Relaxed structures: I4/mcm CuAl2(110) on P3121 GaAsO4(0001)

4 cells of CuAl2(110) on 4 of GaAsO4(0001), with [001] along [11-20]; the film is strained by +2.8% and +0.7% in the plane and −1.3% along its normal. The learned potential PET-MAD placed the film on the substrate, for up to three pairs of terminations. DFT then relaxed up to 6 Å on each side of the interface, with the rest of the substrate held and the rest of the film rigid, and the same atoms of each slab alone.

The interface (48 Al, 20 As, 24 Cu, 20 Ga and 80 O atoms), relaxed in r2SCAN+rVV10:
192
Lattice="9.8516 0 0 -4.9258 8.5318 0 0 0 44.8" pbc="T T F"
O 6.333 0.177 7.273
O -1.092 4.409 7.295
O 3.401 0.29 7.374
O 5.836 4.568 7.365
Ga 4.884 1.26 7.739
Ga -2.513 5.527 7.783
O 3.99 2.813 7.948
O -3.388 7.112 7.922
As 4.757 4.162 8.624
As -2.621 8.44 8.608
O 7.692 2.402 8.8
O 0.313 6.69 8.803
As 1.414 7.931 8.84
As -1.06 3.639 8.852
O 1.197 1.102 9.012
O 3.653 5.365 9.003
O 5.53 0.827 9.531
O -1.85 5.084 9.558
O 0.428 3.595 9.655
O 2.881 7.892 9.669
O 5.507 3.789 10.071
O -1.879 8.075 10.067
Ga 1.314 2.188 10.519
Ga 6.362 2.224 10.527
Ga -1.047 6.506 10.527
Ga 3.776 6.475 10.5
O 3.01 2.49 11.156
O 5.469 6.767 11.164
O 7.967 2.643 11.283
O 0.563 6.897 11.282
O 2.954 5.91 12.045
O 0.49 1.626 12.063
O 5.454 1.761 12.131
O -1.933 6.029 12.128
As -1.092 1.891 12.546
As 3.834 1.891 12.546
As -3.555 6.157 12.546
As 1.371 6.157 12.546
O 3.218 0.372 12.959
O 8.143 0.372 12.959
O 0.755 4.638 12.959
O 5.681 4.638 12.959
O -1.329 2.879 13.903
O 3.597 2.879 13.903
O -3.792 7.145 13.903
O 1.134 7.145 13.903
Ga 2.199 0 14.45
Ga 7.125 0 14.45
Ga -0.264 4.266 14.45
Ga 4.662 4.266 14.45
O 1.134 1.387 14.997
O 6.06 1.387 14.997
O -1.329 5.652 14.997
O 3.597 5.652 14.997
O 0.755 3.894 15.94
O 5.681 3.894 15.94
O -1.708 8.16 15.94
O 3.218 8.16 15.94
As 1.371 2.375 16.354
As 6.297 2.375 16.354
As -1.092 6.641 16.354
As 3.834 6.641 16.354
O 2.995 2.601 16.767
O 7.921 2.601 16.767
O 0.532 6.867 16.767
O 5.458 6.867 16.767
O 0.634 1.676 17.71
O 5.559 1.676 17.71
O -1.829 5.941 17.71
O 3.097 5.941 17.71
Ga -1.099 1.904 18.257
Ga 3.826 1.904 18.257
Ga -3.562 6.17 18.257
Ga 1.363 6.17 18.257
O 3.158 0.289 18.804
O 8.084 0.289 18.804
O 0.695 4.555 18.804
O 5.621 4.555 18.804
O -1.287 2.972 19.748
O 3.639 2.972 19.748
O -3.75 7.238 19.748
O 1.176 7.238 19.748
As 2.184 0 20.161
As 7.11 0 20.161
As -0.279 4.266 20.161
As 4.647 4.266 20.161
O 6.075 1.264 20.55
O 3.613 5.53 20.55
O 1.218 1.301 20.625
O -1.245 5.567 20.625
O 5.617 3.943 21.505
O 0.725 3.993 21.485
O 3.154 8.208 21.505
O -1.738 8.258 21.485
Ga 6.261 2.322 22.031
Ga 3.798 6.587 22.031
Ga 1.429 2.42 22.078
Ga -1.034 6.686 22.078
O 8.016 2.333 22.516
O 5.553 6.599 22.516
O 3.087 2.815 22.787
O 0.624 7.081 22.787
O 5.454 1.673 23.537
O 2.99 5.939 23.537
O 0.572 1.773 23.561
O -1.891 6.038 23.561
As 8.784 1.791 23.912
As 6.321 6.057 23.912
As 3.84 1.878 23.974
As 1.377 6.144 23.974
O 3.094 0.414 24.216
O 0.631 4.68 24.216
O 8.449 0.263 24.55
O 5.986 4.529 24.551
O -1.382 3.003 25.088
O -3.845 7.269 25.088
O 3.959 2.675 25.528
O 1.496 6.941 25.528
Al 7.031 3.798 25.89
Al 4.568 8.064 25.89
Ga 0.318 4.001 26.023
Ga -2.145 8.267 26.023
Al 5.306 1.92 26.806
Al 2.884 3.583 26.784
Al 2.843 6.186 26.806
Al 0.421 7.849 26.784
Al 0.826 1.567 27.087
Al -1.637 5.833 27.087
Al 7.972 0.827 28.413
Al 5.51 5.093 28.412
Al 3.08 0.79 28.462
Al 0.617 5.056 28.462
Cu 6.758 2.972 28.602
Cu 4.295 7.238 28.601
Cu 4.265 2.956 28.84
Cu 1.802 7.222 28.84
Cu -0.633 2.893 28.888
Cu -3.096 7.159 28.888
Cu 1.808 2.896 28.994
Cu -0.655 7.162 28.994
Al 0.584 0.724 29.719
Al 5.553 0.831 29.66
Al -1.879 4.99 29.719
Al 3.09 5.097 29.66
Al 5.488 3.692 30.94
Al 3.025 7.957 30.94
Al 3.068 2.168 31.014
Al 7.944 2.187 30.967
Al 0.527 3.689 31.012
Al 0.605 6.434 31.014
Al 5.481 6.453 30.967
Al -1.936 7.955 31.012
Al 0.548 0.821 32.325
Al 5.474 0.821 32.325
Al -1.915 5.087 32.325
Al 3.011 5.087 32.325
Cu -0.684 2.952 33.057
Cu 1.779 2.953 33.058
Cu 4.242 2.952 33.057
Cu 6.705 2.953 33.058
Cu -3.147 7.218 33.057
Cu -0.684 7.218 33.058
Cu 1.779 7.218 33.057
Cu 4.242 7.218 33.058
Al 3.011 0.821 33.778
Al 7.937 0.821 33.778
Al 0.548 5.087 33.778
Al 5.474 5.087 33.778
Al 0.55 2.206 35.111
Al 5.476 2.206 35.111
Al -1.915 3.694 35.111
Al 3.01 3.694 35.111
Al -1.913 6.472 35.111
Al 3.013 6.472 35.111
Al -4.378 7.96 35.111
Al 0.548 7.96 35.111
Al 3.008 0.82 36.523
Al 7.934 0.82 36.523
Al 0.545 5.086 36.523
Al 5.471 5.086 36.523
Cu -0.684 2.951 37.194
Cu 1.779 2.953 37.197
Cu 4.242 2.951 37.194
Cu 6.705 2.953 37.197
Cu -3.146 7.217 37.194
Cu -0.683 7.219 37.197
Cu 1.779 7.217 37.194
Cu 4.242 7.219 37.197
Al 0.548 0.82 37.57
Al 5.474 0.82 37.57
Al -1.915 5.086 37.57
Al 3.011 5.086 37.57

The strained slab of I4/mcm CuAl2(110) alone (48 Al and 24 Cu atoms), relaxed in r2SCAN+rVV10:
72
Lattice="9.8516 0 0 -4.9258 8.5318 0 0 0 24" pbc="T T F"
Al 0.62 2.194 6.627
Al 5.546 2.194 6.627
Al -1.786 3.709 6.628
Al 3.14 3.709 6.628
Al -1.843 6.46 6.627
Al 3.083 6.46 6.627
Al -4.249 7.975 6.628
Al 0.677 7.975 6.628
Al 3.111 0.818 7.997
Al 8.037 0.818 7.997
Al 0.649 5.084 7.997
Al 5.574 5.084 7.997
Cu -0.583 2.951 8.735
Cu 1.88 2.95 8.725
Cu 4.343 2.951 8.735
Cu 6.806 2.95 8.725
Cu -3.046 7.217 8.735
Cu -0.583 7.216 8.725
Cu 1.88 7.216 8.735
Cu 4.343 7.216 8.725
Al 0.649 0.817 9.409
Al 5.574 0.817 9.409
Al -1.814 5.083 9.409
Al 3.112 5.083 9.409
Al 3.113 2.18 10.808
Al 8.039 2.18 10.808
Al 0.649 3.718 10.809
Al 5.575 3.718 10.809
Al 0.65 6.446 10.808
Al 5.576 6.446 10.808
Al -1.814 7.984 10.809
Al 3.112 7.984 10.809
Al 0.651 0.814 12.131
Al 5.577 0.814 12.131
Al -1.812 5.08 12.131
Al 3.114 5.08 12.131
Cu -0.581 2.945 12.862
Cu 1.882 2.946 12.864
Cu 4.345 2.945 12.862
Cu 6.808 2.946 12.864
Cu -3.044 7.211 12.862
Cu -0.581 7.212 12.864
Cu 1.882 7.211 12.862
Cu 4.345 7.212 12.864
Al 3.114 0.814 13.584
Al 8.04 0.814 13.584
Al 0.651 5.08 13.584
Al 5.577 5.08 13.584
Al 0.653 2.199 14.916
Al 5.579 2.199 14.916
Al -1.812 3.687 14.916
Al 3.114 3.687 14.916
Al -1.81 6.465 14.916
Al 3.116 6.465 14.916
Al -4.275 7.953 14.916
Al 0.651 7.953 14.916
Al 3.111 0.813 16.329
Al 8.037 0.813 16.329
Al 0.648 5.079 16.329
Al 5.574 5.079 16.329
Cu -0.58 2.945 17
Cu 1.883 2.946 17.002
Cu 4.345 2.945 17
Cu 6.808 2.946 17.002
Cu -3.043 7.21 17
Cu -0.58 7.212 17.002
Cu 1.883 7.21 17
Cu 4.346 7.212 17.002
Al 0.651 0.813 17.375
Al 5.577 0.813 17.375
Al -1.812 5.079 17.375
Al 3.114 5.079 17.375

The interface (48 Al, 20 As, 24 Cu, 20 Ga and 80 O atoms), relaxed in r2SCAN+rVV10:
192
Lattice="9.8516 0 0 -4.9258 8.5318 0 0 0 44.8" pbc="T T F"
O 6.333 0.177 7.041
O 3.401 0.29 7.142
O -1.092 4.409 7.062
O 5.836 4.568 7.133
Ga 4.884 1.26 7.507
Ga -2.513 5.527 7.551
O 3.99 2.813 7.716
O -3.388 7.112 7.69
As 4.757 4.162 8.392
As -2.621 8.44 8.376
O 7.692 2.402 8.568
As -1.06 3.639 8.62
O 0.313 6.69 8.571
As 1.414 7.931 8.608
O 1.197 1.102 8.779
O 3.653 5.365 8.771
O 5.53 0.827 9.299
O -1.85 5.084 9.326
O 0.428 3.595 9.423
O 2.881 7.892 9.437
O 5.507 3.789 9.839
O -1.879 8.075 9.835
Ga 1.314 2.188 10.287
Ga 6.362 2.224 10.295
Ga -1.047 6.506 10.295
Ga 3.776 6.475 10.268
O 3.01 2.49 10.924
O 5.469 6.767 10.932
O 0.563 6.897 11.05
O 7.967 2.643 11.051
O 0.49 1.626 11.831
O 2.954 5.91 11.813
O 5.454 1.761 11.899
O -1.933 6.029 11.896
As -1.092 1.891 12.314
As 3.834 1.891 12.314
As -3.555 6.157 12.314
As 1.371 6.157 12.314
O 3.218 0.372 12.727
O 8.143 0.372 12.727
O 0.755 4.638 12.727
O 5.681 4.638 12.727
O -1.329 2.879 13.671
O 3.597 2.879 13.671
O -3.792 7.145 13.671
O 1.134 7.145 13.671
Ga 2.199 0 14.218
Ga 7.125 0 14.218
Ga -0.264 4.266 14.218
Ga 4.662 4.266 14.218
O 1.134 1.387 14.764
O 6.06 1.387 14.764
O -1.329 5.652 14.764
O 3.597 5.652 14.764
O 0.755 3.894 15.708
O 5.681 3.894 15.708
O -1.708 8.16 15.708
O 3.218 8.16 15.708
As 1.371 2.375 16.121
As 6.297 2.375 16.121
As -1.092 6.641 16.121
As 3.834 6.641 16.121
O 2.995 2.601 16.535
O 7.921 2.601 16.535
O 0.532 6.867 16.535
O 5.458 6.867 16.535
O 0.634 1.676 17.478
O 5.559 1.676 17.478
O -1.829 5.941 17.478
O 3.097 5.941 17.478
Ga -1.099 1.904 18.025
Ga 3.826 1.904 18.025
Ga -3.562 6.17 18.025
Ga 1.363 6.17 18.025
O 3.158 0.289 18.572
O 8.084 0.289 18.572
O 0.695 4.555 18.572
O 5.621 4.555 18.572
O -1.287 2.972 19.516
O 3.639 2.972 19.516
O -3.75 7.238 19.516
O 1.176 7.238 19.516
As 2.184 0 19.929
As 7.11 0 19.929
As -0.279 4.266 19.929
As 4.647 4.266 19.929
O 6.097 1.289 20.301
O 3.634 5.555 20.3
O 1.195 1.288 20.385
O -1.267 5.554 20.385
O 0.694 3.976 21.273
O 5.613 3.98 21.287
O -1.768 8.242 21.273
O 3.15 8.246 21.287
Ga 6.252 2.34 21.785
Ga 1.44 2.406 21.825
Ga 3.789 6.606 21.785
Ga -1.023 6.672 21.825
O 8.005 2.563 22.293
O 5.542 6.829 22.293
O 3.124 2.785 22.393
O 0.661 7.051 22.393
O 5.435 1.639 23.251
O 0.52 1.76 23.34
O 2.972 5.905 23.251
O -1.943 6.026 23.34
As 3.849 1.979 23.705
As -1.121 2.074 23.722
As 1.386 6.245 23.705
As -3.584 6.339 23.722
O 2.975 0.575 24.041
O 0.513 4.841 24.041
O 8.239 0.852 24.756
O 5.776 5.117 24.756
O -1.35 3.261 24.959
O -3.813 7.527 24.959
O 3.8 2.912 25.091
O 1.338 7.178 25.091
Ga 1.522 0.85 25.274
Ga -0.941 5.116 25.274
Al 8.28 1.913 26.4
Al 5.818 6.179 26.4
Al 3.645 2.257 26.778
Al 1.182 6.523 26.778
Cu 1.074 2.054 27.248
Cu -1.389 6.32 27.248
Cu 4.725 0.028 27.434
Cu 7.224 4.202 27.437
Cu 2.262 4.294 27.434
Cu 4.761 8.468 27.437
Cu 6.037 2.094 27.479
Cu 3.574 6.36 27.479
Al -0.147 4.147 28.1
Al -2.61 8.412 28.1
Al 7.252 0.01 28.159
Al 4.789 4.276 28.159
Al -0.144 1.397 29.427
Al 2.352 2.758 29.399
Al -2.607 5.663 29.427
Al -0.111 7.024 29.399
Al 4.752 1.433 29.508
Al 7.342 2.749 29.489
Al 2.289 5.699 29.508
Al 4.879 7.015 29.489
Al -0.102 4.188 30.826
Al -2.564 8.454 30.826
Al 4.824 4.202 30.897
Al 2.361 8.468 30.897
Cu 1.14 2.059 31.53
Cu 2.358 4.193 31.546
Cu 7.29 4.207 31.544
Cu -1.323 6.325 31.53
Cu -0.105 8.459 31.546
Cu 4.828 8.472 31.544
Cu 6.053 2.066 31.579
Cu 3.59 6.332 31.579
Al 3.592 2.062 32.285
Al 8.518 2.062 32.285
Al 1.129 6.328 32.285
Al 6.055 6.328 32.285
Al 1.181 0.606 33.617
Al 6.107 0.606 33.617
Al 1.08 3.512 33.616
Al 6.006 3.512 33.616
Al -1.282 4.872 33.617
Al 3.644 4.872 33.617
Al -1.383 7.777 33.616
Al 3.543 7.777 33.616
Al 3.589 2.06 35.004
Al 8.515 2.06 35.004
Al 1.126 6.326 35.004
Al 6.052 6.326 35.004
Cu 1.124 2.06 35.693
Cu 6.05 2.06 35.693
Cu 2.357 4.194 35.694
Cu 7.283 4.194 35.694
Cu -1.339 6.326 35.693
Cu 3.587 6.326 35.693
Cu -0.106 8.46 35.694
Cu 4.82 8.46 35.694
Al -0.105 4.195 36.444
Al 4.821 4.195 36.444
Al -2.568 8.46 36.444
Al 2.358 8.46 36.444
Al -0.146 1.373 37.791
Al 4.779 1.373 37.791
Al 2.391 2.747 37.792
Al 7.317 2.747 37.792
Al -2.609 5.639 37.791
Al 2.316 5.639 37.791
Al -0.072 7.013 37.792
Al 4.854 7.013 37.792

The strained slab of I4/mcm CuAl2(110) alone (48 Al and 24 Cu atoms), relaxed in r2SCAN+rVV10:
72
Lattice="9.8516 0 0 -4.9258 8.5318 0 0 0 24" pbc="T T F"
Al 3.597 2.08 6.539
Al 8.523 2.08 6.539
Al 1.134 6.346 6.539
Al 6.06 6.346 6.539
Cu 1.134 2.08 6.992
Cu 6.06 2.08 6.992
Cu 2.366 4.213 6.993
Cu 7.291 4.213 6.992
Cu -1.329 6.346 6.992
Cu 3.597 6.346 6.992
Cu -0.097 8.479 6.992
Cu 4.828 8.479 6.993
Al -0.097 4.213 7.668
Al 4.829 4.213 7.668
Al -2.56 8.479 7.668
Al 2.365 8.479 7.668
Al -0.126 1.387 9.068
Al 4.8 1.387 9.067
Al 2.394 2.775 9.068
Al 7.32 2.775 9.068
Al -2.589 5.652 9.067
Al 2.337 5.653 9.067
Al -0.069 7.041 9.068
Al 4.857 7.041 9.068
Al -0.097 4.214 10.437
Al 4.829 4.214 10.437
Al -2.559 8.48 10.437
Al 2.366 8.48 10.437
Cu 1.135 2.081 11.142
Cu 6.06 2.081 11.142
Cu 2.366 4.214 11.142
Cu 7.292 4.214 11.142
Cu -1.328 6.346 11.142
Cu 3.598 6.346 11.142
Cu -0.097 8.48 11.142
Cu 4.829 8.48 11.142
Al 3.598 2.082 11.868
Al 8.523 2.082 11.868
Al 1.135 6.348 11.868
Al 6.06 6.348 11.868
Al 1.187 0.626 13.2
Al 6.112 0.626 13.2
Al 1.086 3.531 13.199
Al 6.011 3.531 13.199
Al -1.276 4.891 13.2
Al 3.649 4.891 13.2
Al -1.377 7.797 13.199
Al 3.549 7.797 13.199
Al 3.594 2.08 14.587
Al 8.52 2.08 14.587
Al 1.132 6.346 14.587
Al 6.057 6.346 14.587
Cu 1.13 2.08 15.275
Cu 6.056 2.08 15.275
Cu 2.363 4.214 15.277
Cu 7.288 4.214 15.277
Cu -1.333 6.346 15.275
Cu 3.593 6.346 15.275
Cu -0.1 8.48 15.277
Cu 4.826 8.48 15.277
Al -0.099 4.214 16.027
Al 4.827 4.214 16.027
Al -2.562 8.48 16.027
Al 2.364 8.48 16.027
Al -0.141 1.393 17.374
Al 4.785 1.393 17.374
Al 2.397 2.767 17.374
Al 7.323 2.767 17.374
Al -2.604 5.659 17.374
Al 2.322 5.659 17.374
Al -0.066 7.033 17.374
Al 4.86 7.033 17.374
